Relaxed surfaces of Fe3SnSi (R-3m)

Miller indices refer to the conventional cell with roughly a = 5.0 Å, c = 20.0 Å. A slab's termination, or an adsorbate's site, needn't be the most stable one. Unless it was free, the lattice is the bulk crystal's, which may come from another functional.

A (0001) slab (12 Fe, 4 Si and 4 Sn atoms, net moment 27.9 μB), relaxed in r2SCAN with the first 6 atoms held:
20
Lattice="4.9973 0 0 -2.4986 4.3277 0 0 0 25.5513" pbc="T T F"
Si 2.499 1.443 11.475
Fe 0 1.422 11.64
Fe -1.267 3.617 11.64
Fe 1.267 3.617 11.64
Sn 0 2.885 13.912
Sn 0 0 13.969
Sn 0 0 7.015
Sn 2.499 1.443 7.109
Fe 1.23 0.71 9.447
Fe 3.767 0.71 9.447
Fe 2.499 2.907 9.447
Si 0 2.885 9.59
Si 2.499 1.443 16.332
Fe 0 1.46 16.258
Fe -1.235 3.598 16.258
Fe 1.235 3.598 16.258
Fe 2.499 0.004 18.351
Fe 1.253 2.162 18.351
Fe 3.744 2.162 18.351
Si 0 0 18.483

A (0001) slab (24 Fe, 8 Si and 8 Sn atoms, net moment 56 μB), relaxed in r2SCAN:
40
Lattice="4.9973 0 0 0 8.6555 0 0 0 27.8803" pbc="T T F"
Sn 0 8.412 7.065
Sn 2.499 1.48 7.16
Fe 2.499 2.787 9.447
Fe 0 7.131 9.38
Fe 1.234 0.604 9.452
Fe 3.764 0.604 9.452
Si 0 2.797 9.468
Fe 1.259 4.945 9.541
Fe 3.738 4.945 9.541
Si 2.499 7.119 9.456
Si 2.499 1.419 11.484
Si 0 5.788 11.49
Fe 0 1.444 11.634
Fe 1.257 3.617 11.629
Fe 3.74 3.617 11.629
Fe 2.499 5.755 11.632
Fe 1.237 7.939 11.611
Fe 3.761 7.939 11.611
Sn 0 2.887 13.931
Sn 2.499 7.212 13.905
Sn 0 8.653 13.949
Sn 2.499 4.329 13.975
Fe 0 1.441 16.246
Fe 2.499 5.785 16.248
Fe 1.237 3.601 16.27
Fe 3.761 3.601 16.27
Fe 1.257 7.924 16.252
Fe 3.74 7.924 16.252
Si 2.499 1.466 16.396
Si 0 5.753 16.39
Fe 1.259 6.596 18.339
Fe 3.738 6.596 18.339
Si 0 0.088 18.412
Fe 2.499 0.099 18.433
Fe 1.234 2.281 18.428
Fe 3.764 2.281 18.428
Si 2.499 4.422 18.425
Fe 0 4.409 18.5
Sn 2.499 1.405 20.72
Sn 0 3.129 20.815
